Relaxed structures: Pm-3m LaAlO3(100) on I-4 Cu2ZnSnS4(001)

4 cells of LaAlO3(100) on 2 of Cu2ZnSnS4(001), with [001] along [110]; the film is strained by +1.1% and +1.1% in the plane and −0.6% along its normal. The learned potential PET-MAD placed the film on the substrate, for up to three pairs of terminations. DFT then relaxed up to 6 Å on each side of the interface, with the rest of the substrate held and the rest of the film rigid, and the same atoms of each slab alone.

The strained slab of Pm-3m LaAlO3(100) alone (20 Al, 20 La and 60 O atoms), relaxed in r2SCAN+rVV10:
100
Lattice="5.3958 5.3958 0 -5.3958 5.3958 0 0 0 32" pbc="T T F"
O -0.097 2.337 6.866
Al -1.467 3.836 6.911
O -2.966 5.205 6.866
O -0.097 5.206 6.878
O 2.771 5.205 6.866
Al 1.272 6.575 6.911
O -0.098 8.074 6.866
Al -4.01 6.689 7.024
O 2.601 7.903 6.956
Al -1.581 9.117 7.025
O -2.795 7.903 7.174
O -1.408 3.894 8.738
La 1.192 3.916 8.72
O -4.345 6.354 8.745
La -1.387 6.495 8.721
O 1.213 6.516 8.738
La 3.908 6.596 8.707
La 1.293 9.211 8.708
O -1.247 9.452 8.746
O -2.797 7.904 10.485
O -0.092 2.522 10.612
Al -1.443 3.86 10.636
O -2.778 5.214 10.612
O -0.096 5.204 10.642
O 2.585 5.199 10.612
Al -4.168 6.531 10.619
Al 1.248 6.55 10.636
O -0.106 7.885 10.612
O 2.599 7.904 10.581
Al -1.424 9.275 10.619
O -0.096 10.599 10.764
O -1.447 3.856 12.493
La 1.251 3.856 12.493
O -4.145 6.554 12.493
La -1.447 6.554 12.493
O 1.251 6.554 12.493
La 3.949 6.554 12.493
O -1.447 9.252 12.493
La 1.251 9.252 12.493
O -0.098 2.507 14.37
Al -1.447 3.856 14.37
O -2.796 5.205 14.37
O -0.098 5.205 14.37
O 2.6 5.205 14.37
Al -4.145 6.554 14.37
Al 1.251 6.554 14.37
O -2.796 7.903 14.37
O -0.098 7.903 14.37
O 2.6 7.903 14.37
Al -1.447 9.252 14.37
O -0.098 10.601 14.37
O -1.447 3.856 16.247
La 1.251 3.856 16.247
O -4.145 6.554 16.247
La -1.447 6.554 16.247
O 1.251 6.554 16.247
La 3.949 6.554 16.247
O -1.447 9.252 16.247
La 1.251 9.252 16.247
O -0.098 2.507 18.123
Al -1.447 3.856 18.123
O -2.796 5.205 18.123
O -0.098 5.205 18.123
O 2.6 5.205 18.123
Al -4.145 6.554 18.123
Al 1.251 6.554 18.123
O -2.796 7.903 18.123
O -0.098 7.903 18.123
O 2.6 7.903 18.123
Al -1.447 9.252 18.123
O -0.098 10.601 18.123
O -1.419 3.883 20.001
La 1.216 3.895 19.974
O -4.243 6.452 19.998
La -1.417 6.527 19.972
O 1.225 6.526 20
La 3.938 6.567 20.006
La 1.257 9.25 20.006
O -1.346 9.351 19.998
O -2.792 7.897 21.575
O 2.605 7.898 21.792
O -0.082 2.519 21.88
Al -1.479 3.825 21.935
O -2.792 5.213 21.882
O -0.1 5.206 21.893
O 2.587 5.189 21.88
Al -4.124 6.576 21.851
Al 1.283 6.587 21.935
O -0.107 7.898 21.881
Al -1.469 9.231 21.851
O -0.103 10.604 22.09
La 1.277 3.834 23.578
La -1.475 6.585 23.576
O -3.865 6.833 23.702
O -1.726 8.971 23.702
O -1.44 3.859 23.847
O 1.247 6.55 23.846
La 4.061 6.451 23.853
La 1.132 9.378 23.855
O -0.108 10.608 25.126

The interface (20 Al, 20 Cu, 20 La, 60 O, 40 S, 10 Sn and 10 Zn atoms), relaxed in r2SCAN+rVV10:
180
Lattice="5.3958 5.3958 0 -5.3958 5.3958 0 0 0 60.48" pbc="T T F"
Sn -2.011 4.812 7.119
Cu -0.123 2.827 8.038
S 1.45 4.235 8.237
S 3.944 6.588 8.238
S -4.053 4.078 8.338
S -1.204 6.821 8.32
Zn 2.673 2.724 9.409
Cu 0.039 0.102 9.509
Zn 2.616 7.963 9.493
Cu -0.026 5.345 9.571
S -1.45 4.073 10.924
S 4.023 4.155 10.854
S 1.371 6.588 10.944
S -3.949 6.685 10.909
Sn -0.009 8.102 12.234
Sn 0.007 2.693 12.251
Cu -2.689 5.389 12.293
Cu 2.738 5.356 12.287
S -3.968 4.091 13.685
S 1.427 4.091 13.685
S -1.427 6.701 13.685
S 3.968 6.701 13.685
Zn 0 0 14.985
Cu -2.698 2.698 14.985
Cu 2.698 2.698 14.985
Zn 0 5.396 14.985
S 1.305 1.427 16.284
S -1.305 3.968 16.284
S 1.305 6.823 16.284
S -1.305 9.364 16.284
Cu 0 2.698 17.677
Sn -2.698 5.396 17.677
Sn 2.698 5.396 17.677
Cu 0 8.094 17.677
S -1.27 1.393 19.069
S 1.27 4.003 19.069
S -1.27 6.789 19.069
S 1.27 9.399 19.069
Cu 0 0 20.369
Zn -2.698 2.698 20.369
Zn 2.698 2.698 20.369
Cu 0 5.396 20.369
S -1.393 4.125 21.669
S 4.003 4.125 21.669
S -4.003 6.666 21.669
S 1.393 6.666 21.669
Sn 0 2.698 23.061
Cu -2.698 5.396 23.061
Cu 2.698 5.396 23.061
Sn 0 8.094 23.061
S -3.968 4.091 24.454
S 1.427 4.091 24.454
S -1.427 6.701 24.454
S 3.968 6.701 24.454
Zn 0 0 25.753
Cu -2.698 2.698 25.753
Cu 2.698 2.698 25.753
Zn 0 5.396 25.753
S 1.305 1.427 27.053
S -1.305 3.968 27.053
S 1.305 6.823 27.053
S -1.305 9.364 27.053
Cu 0.004 2.707 28.444
Sn -2.715 5.375 28.48
Sn 2.705 5.408 28.473
Cu 0.005 8.11 28.45
S -1.234 1.387 29.834
S 1.259 4.019 29.816
S -1.312 6.849 29.804
S 1.258 9.378 29.867
Cu 0.037 5.599 31.124
Zn 2.711 2.81 31.271
Cu 5.305 5.325 31.28
Zn 2.676 8.008 31.257
S 0.961 1.693 32.321
S -1.602 4.465 32.283
S 1.712 6.316 32.476
S -0.967 8.996 32.49
Cu -3.249 5.464 33.223
Sn 0.027 3.512 34.047
O -1.593 2.42 34.646
O -4.427 5.079 34.647
La 3.893 5.38 34.688
La 1.154 8.09 34.721
O 2.338 6.511 36.319
O -0.242 6.607 36.331
O -0.413 9.174 36.308
O 2.436 3.921 36.394
Al -1.606 2.55 36.505
Al -4.239 5.308 36.455
O -0.342 1.094 36.6
O -3.05 3.793 36.585
O -0.271 3.872 36.568
Al 1.025 5.197 36.599
Al -1.688 7.87 36.598
O -2.963 6.591 36.664
La 1.035 2.484 38.329
La -1.675 5.19 38.329
O -1.685 2.464 38.361
O -4.395 5.136 38.351
La 3.78 5.207 38.37
O 1.071 5.262 38.384
O -1.571 7.948 38.392
La 1.06 7.93 38.384
O -0.283 1.166 40.233
Al -1.645 2.503 40.245
O -3.001 3.847 40.235
O 2.385 3.839 40.239
O -0.309 3.859 40.221
Al -4.346 5.201 40.243
O -2.989 6.538 40.201
Al 1.049 5.204 40.252
O 2.412 6.545 40.264
O -0.295 6.556 40.264
Al -1.644 7.9 40.255
O -0.303 9.262 40.276
O -1.647 2.504 42.119
La 1.051 2.504 42.119
O -4.344 5.202 42.119
La -1.647 5.202 42.119
O 1.051 5.202 42.119
La 3.749 5.202 42.119
O -1.647 7.899 42.119
La 1.051 7.899 42.119
O -0.297 1.155 43.996
Al -1.647 2.504 43.996
O -2.995 3.853 43.996
O -0.297 3.853 43.996
O 2.4 3.853 43.996
Al -4.344 5.202 43.996
Al 1.051 5.202 43.996
O -2.995 6.551 43.996
O -0.298 6.551 43.996
O 2.4 6.551 43.996
Al -1.647 7.899 43.996
O -0.298 9.248 43.996
O -1.647 2.504 45.872
La 1.051 2.504 45.872
O -4.344 5.202 45.872
La -1.647 5.202 45.872
O 1.051 5.202 45.872
La 3.749 5.202 45.872
O -1.647 7.899 45.872
La 1.051 7.899 45.872
O -0.297 1.155 47.749
Al -1.647 2.504 47.749
O -2.995 3.853 47.749
O -0.297 3.853 47.749
O 2.4 3.853 47.749
Al -4.344 5.202 47.749
Al 1.051 5.202 47.749
O -2.995 6.551 47.749
O -0.298 6.551 47.749
O 2.4 6.551 47.749
Al -1.647 7.899 47.749
O -0.298 9.248 47.749
O -1.615 2.53 49.593
La 1.073 2.533 49.621
O -4.317 5.229 49.594
La -1.621 5.23 49.622
O 1.017 5.168 49.641
O -1.678 7.867 49.641
La 3.73 5.185 49.656
La 1.031 7.885 49.658
O 2.435 6.584 51.338
O -0.264 9.286 51.34
Al -1.687 2.463 51.385
O 2.362 3.815 51.427
Al -4.385 5.161 51.385
O -0.334 6.515 51.428
O -0.385 3.768 51.577
Al 1.177 5.329 51.571
O -3.081 6.463 51.579
Al -1.52 8.029 51.571
O -0.243 1.21 51.703
O -2.943 3.904 51.699
La 1.297 2.756 53.179
La -1.4 5.455 53.18
O 0.852 5.003 53.391
O -1.847 7.7 53.391

The strained slab of Pm-3m LaAlO3(100) alone (20 Al, 20 La and 60 O atoms), relaxed in r2SCAN+rVV10:
100
Lattice="5.3958 5.3958 0 -5.3958 5.3958 0 0 0 32" pbc="T T F"
O -1.872 2.268 6.581
O -4.57 4.966 6.581
La 3.965 5.407 6.825
La 1.267 8.104 6.826
O 2.459 3.901 8.308
O -0.237 6.601 8.305
Al -1.531 2.609 8.403
Al -4.228 5.307 8.403
O 2.312 6.45 8.419
O -0.387 9.15 8.419
O -0.34 1.102 8.545
O -3.039 3.799 8.546
O -0.267 3.875 8.624
Al 1.009 5.149 8.611
O -2.963 6.571 8.624
Al -1.689 7.846 8.611
O -1.685 2.454 10.332
La 1.024 2.466 10.325
O -4.384 5.153 10.332
La -1.673 5.164 10.326
O 1.072 5.213 10.401
La 3.765 5.207 10.385
O -1.625 7.909 10.401
La 1.067 7.905 10.386
O -0.305 1.137 12.223
Al -1.65 2.489 12.235
O -2.999 3.839 12.222
O -0.308 3.828 12.232
Al -4.348 5.187 12.235
O -3.009 6.53 12.232
O 2.395 3.837 12.252
Al 1.042 5.182 12.256
O -0.307 6.531 12.253
O 2.397 6.541 12.26
Al -1.656 7.879 12.256
O -0.297 9.235 12.26
O -1.653 2.486 14.117
La 1.044 2.486 14.117
O -4.351 5.184 14.117
La -1.653 5.184 14.117
O 1.044 5.184 14.117
La 3.742 5.184 14.117
O -1.653 7.882 14.117
La 1.044 7.882 14.117
O -0.304 1.137 15.994
Al -1.653 2.486 15.994
O -3.002 3.835 15.994
O -0.304 3.835 15.994
O 2.393 3.835 15.994
Al -4.351 5.184 15.994
Al 1.044 5.184 15.994
O -3.002 6.533 15.994
O -0.304 6.533 15.994
O 2.393 6.533 15.994
Al -1.653 7.882 15.994
O -0.304 9.231 15.994
O -1.653 2.486 17.871
La 1.044 2.486 17.871
O -4.351 5.184 17.871
La -1.653 5.184 17.871
O 1.044 5.184 17.871
La 3.742 5.184 17.871
O -1.653 7.882 17.871
La 1.044 7.882 17.871
O -0.304 1.137 19.747
Al -1.653 2.486 19.747
O -3.002 3.835 19.747
O -0.304 3.835 19.747
O 2.393 3.835 19.747
Al -4.351 5.184 19.747
Al 1.044 5.184 19.747
O -3.002 6.533 19.747
O -0.304 6.533 19.747
O 2.393 6.533 19.747
Al -1.653 7.882 19.747
O -0.304 9.231 19.747
O -1.622 2.513 21.591
La 1.066 2.515 21.619
O -4.324 5.211 21.592
La -1.628 5.212 21.62
O 1.01 5.151 21.639
O -1.685 7.85 21.639
La 3.723 5.168 21.654
La 1.024 7.867 21.656
O 2.428 6.567 23.336
O -0.271 9.268 23.338
Al -1.694 2.446 23.383
O 2.355 3.798 23.425
Al -4.392 5.144 23.383
O -0.341 6.498 23.426
O -0.392 3.751 23.575
Al 1.171 5.312 23.569
O -3.088 6.446 23.578
Al -1.527 8.011 23.57
O -0.25 1.193 23.701
O -2.95 3.887 23.697
La 1.29 2.739 25.177
La -1.407 5.438 25.178
O 0.846 4.986 25.389
O -1.853 7.683 25.389

The interface (20 Al, 20 Cu, 20 La, 60 O, 40 S, 10 Sn and 10 Zn atoms), relaxed in r2SCAN+rVV10:
180
Lattice="5.3958 5.3958 0 -5.3958 5.3958 0 0 0 60.48" pbc="T T F"
Cu 2.668 2.717 7.869
Zn 0.033 10.752 8.041
S -1.291 3.991 8.429
S 1.276 6.786 8.424
S 1.306 1.464 8.824
S -1.312 9.31 8.82
Cu -0.228 2.874 10.041
Sn -2.445 5.202 10.016
Sn 2.458 5.595 10.007
Cu 0.237 7.917 10.038
S -1.304 1.371 11.412
S 1.247 4.002 11.41
S -1.238 6.794 11.416
S 1.303 9.428 11.409
Zn -2.701 2.701 12.719
Zn 2.698 2.699 12.69
Cu 0.001 5.392 12.733
Cu 5.391 5.397 12.702
S -1.393 4.125 14.009
S 4.003 4.125 14.009
S -4.003 6.666 14.009
S 1.393 6.666 14.009
Sn 0 2.698 15.402
Cu -2.698 5.396 15.402
Cu 2.698 5.396 15.402
Sn 0 8.094 15.402
S -3.968 4.091 16.794
S 1.427 4.091 16.794
S -1.427 6.701 16.794
S 3.968 6.701 16.794
Zn 0 0 18.094
Cu -2.698 2.698 18.094
Cu 2.698 2.698 18.094
Zn 0 5.396 18.094
S 1.305 1.427 19.394
S -1.305 3.968 19.394
S 1.305 6.823 19.394
S -1.305 9.364 19.394
Cu 0 2.698 20.786
Sn -2.698 5.396 20.786
Sn 2.698 5.396 20.786
Cu 0 8.094 20.786
S -1.27 1.393 22.178
S 1.27 4.003 22.178
S -1.27 6.789 22.178
S 1.27 9.399 22.178
Cu 0 0 23.478
Zn -2.698 2.698 23.478
Zn 2.698 2.698 23.478
Cu 0 5.396 23.478
S -1.393 4.125 24.778
S 4.003 4.125 24.778
S -4.003 6.666 24.778
S 1.393 6.666 24.778
Sn 0 2.698 26.171
Cu -2.698 5.396 26.171
Cu 2.698 5.396 26.171
Sn 0 8.094 26.171
S -3.968 4.091 27.563
S 1.427 4.091 27.563
S -1.427 6.701 27.563
S 3.968 6.701 27.563
Cu 2.676 2.68 28.842
Zn 0.022 0.023 28.857
Cu -2.671 2.722 28.878
Zn -0.015 5.381 28.877
S 1.299 6.841 30.147
S -1.293 9.35 30.082
S 1.298 1.456 30.18
S -1.288 3.95 30.234
Sn 2.677 5.334 31.467
Cu -0.021 8.099 31.514
Sn -2.664 5.467 31.58
Cu 0.04 2.698 31.66
S 4.141 6.591 32.94
S 1.159 9.506 32.904
S 1.482 3.943 33.005
S -1.363 6.968 32.976
Cu -0.062 5.345 33.708
Zn -2.619 2.79 33.759
O -1.383 4.04 34.511
La -2.764 5.445 35.737
O 2.336 7.756 35.711
O 0.075 0.092 35.758
O 2.584 2.617 35.778
La -0.004 2.692 35.773
La 2.656 5.339 35.777
O 0.279 5.683 35.801
La -0.07 8.067 35.813
O -1.423 4.074 37.432
O -1.359 1.391 37.605
Al 2.651 2.678 37.645
O 1.277 4.014 37.638
O 3.983 4.078 37.559
Al -0.004 5.415 37.648
Al 5.381 5.406 37.616
O -1.333 6.775 37.63
Al 2.641 8.061 37.632
O 1.287 9.382 37.611
O -4.041 6.705 37.788
O 1.357 6.711 37.91
La -0.037 2.696 39.531
O 2.72 2.743 39.521
O -2.637 2.784 39.517
O -0.122 5.306 39.518
O 5.317 5.345 39.512
La -2.715 5.375 39.524
La 2.689 5.377 39.533
La -0.033 8.1 39.535
O 1.323 1.344 41.4
Al 2.671 2.693 41.4
O -1.375 4.042 41.4
O 1.322 4.042 41.4
O 4.02 4.042 41.4
Al -0.026 5.391 41.4
Al 5.369 5.391 41.4
O -1.375 6.74 41.4
O 1.323 6.74 41.4
O 4.02 6.74 41.4
Al 2.671 8.089 41.4
O 1.323 9.438 41.4
La -0.026 2.693 43.277
O 2.671 2.693 43.277
La -2.724 5.391 43.277
O -0.026 5.391 43.277
La 2.671 5.391 43.277
O 5.369 5.391 43.277
La -0.026 8.089 43.277
O 2.671 8.089 43.277
O 1.323 1.344 45.154
Al 2.671 2.693 45.154
O -1.375 4.042 45.154
O 1.322 4.042 45.154
O 4.02 4.042 45.154
Al -0.026 5.391 45.154
Al 5.369 5.391 45.154
O -1.375 6.74 45.154
O 1.323 6.74 45.154
O 4.02 6.74 45.154
Al 2.671 8.089 45.154
O 1.323 9.438 45.154
La -0.026 2.693 47.031
O 2.671 2.693 47.031
La -2.724 5.391 47.031
O -0.026 5.391 47.031
La 2.671 5.391 47.031
O 5.369 5.391 47.031
La -0.026 8.089 47.031
O 2.671 8.089 47.031
O -1.372 4.038 48.746
O 1.324 1.341 48.932
Al -2.701 2.714 48.897
Al 2.676 2.695 48.879
O 1.34 4.046 48.902
O 4.022 4.039 48.872
Al -0.048 5.367 48.897
Al 5.367 5.386 48.878
O 4.015 6.721 48.901
O -1.37 6.754 48.901
O 1.306 9.432 48.9
O 1.324 6.737 49.026
La 0.02 2.65 50.801
O 2.71 2.729 50.774
O -2.524 2.892 50.764
O -0.228 5.187 50.765
La 2.734 5.331 50.79
La -2.77 5.439 50.802
O 5.331 5.35 50.773
La -0.09 8.155 50.791
O 1.323 6.74 52.341
Al 0.108 5.525 52.483
Al 2.537 7.955 52.483
Al -0.003 0.015 52.6
O 1.323 1.343 52.567
O -1.374 1.51 52.649
Al 2.652 2.672 52.6
O -3.908 4.041 52.648
O 1.159 4.041 52.649
O 4.021 4.041 52.645
O -1.373 6.576 52.649

The strained slab of Pm-3m LaAlO3(100) alone (20 Al, 20 La and 60 O atoms), relaxed in r2SCAN+rVV10:
100
Lattice="5.3958 5.3958 0 -5.3958 5.3958 0 0 0 32" pbc="T T F"
O -1.685 4.365 6.829
La -0.44 3.119 8.008
La -2.895 5.575 8.215
O -2.642 8.097 8.199
O -0.021 10.72 8.199
O 0.305 5.592 8.316
O 2.485 7.772 8.316
La 2.692 5.384 8.492
La 0.02 8.056 8.472
O -1.442 4.122 9.943
Al -0.011 0.041 10.135
Al 2.639 2.692 10.135
O -1.352 1.369 10.191
O 1.312 4.033 10.191
O 3.993 4.083 10.18
Al -0.004 5.417 10.181
O -4.019 6.699 10.244
O -1.315 6.802 10.152
Al 2.659 8.08 10.181
O 1.275 9.392 10.152
O 1.344 6.732 10.43
La -0.01 2.69 12.03
O -2.632 2.798 12.045
O -0.118 5.313 12.045
O 2.702 2.713 12.051
La -2.715 5.395 12.056
La 2.697 5.379 12.09
O 5.364 5.374 12.051
La -0.041 8.117 12.081
O 1.331 1.35 13.931
Al 2.679 2.699 13.931
O -1.367 4.048 13.931
O 1.331 4.048 13.931
O 4.028 4.048 13.931
Al -0.018 5.396 13.931
Al 5.377 5.396 13.931
O -1.367 6.746 13.931
O 1.33 6.746 13.931
O 4.028 6.745 13.931
Al 2.679 8.094 13.931
O 1.331 9.443 13.931
La -0.019 2.699 15.808
O 2.679 2.699 15.808
La -2.716 5.397 15.808
O -0.018 5.396 15.808
La 2.679 5.396 15.808
O 5.377 5.396 15.808
La -0.019 8.094 15.808
O 2.679 8.094 15.808
O 1.331 1.35 17.685
Al 2.679 2.699 17.685
O -1.367 4.048 17.685
O 1.331 4.048 17.685
O 4.028 4.048 17.685
Al -0.018 5.396 17.685
Al 5.377 5.396 17.685
O -1.367 6.746 17.685
O 1.33 6.746 17.685
O 4.028 6.745 17.685
Al 2.679 8.094 17.685
O 1.331 9.443 17.685
La -0.019 2.699 19.562
O 2.679 2.699 19.562
La -2.716 5.397 19.562
O -0.018 5.396 19.562
La 2.679 5.396 19.562
O 5.377 5.396 19.562
La -0.019 8.094 19.562
O 2.679 8.094 19.562
O -1.364 4.044 21.277
Al -2.693 2.72 21.428
Al 2.684 2.7 21.41
O 4.03 4.045 21.403
O 1.348 4.052 21.433
Al -0.04 5.373 21.428
Al 5.375 5.391 21.41
O 4.023 6.727 21.433
O -1.362 6.76 21.432
O 1.314 9.437 21.432
O 1.332 1.347 21.463
O 1.332 6.743 21.557
La 0.028 2.656 23.332
O 2.718 2.735 23.305
O -2.516 2.898 23.295
O -0.22 5.193 23.296
La 2.742 5.337 23.321
La -2.762 5.445 23.333
O 5.339 5.356 23.305
La -0.082 8.161 23.322
O 1.331 6.746 24.872
Al 0.116 5.531 25.014
Al 2.545 7.961 25.015
Al 0.005 0.02 25.131
O 1.331 1.349 25.098
Al 2.66 2.678 25.132
O -1.366 1.516 25.18
O -3.9 4.047 25.179
O 1.167 4.047 25.181
O 4.029 4.046 25.176
O -1.365 6.582 25.18
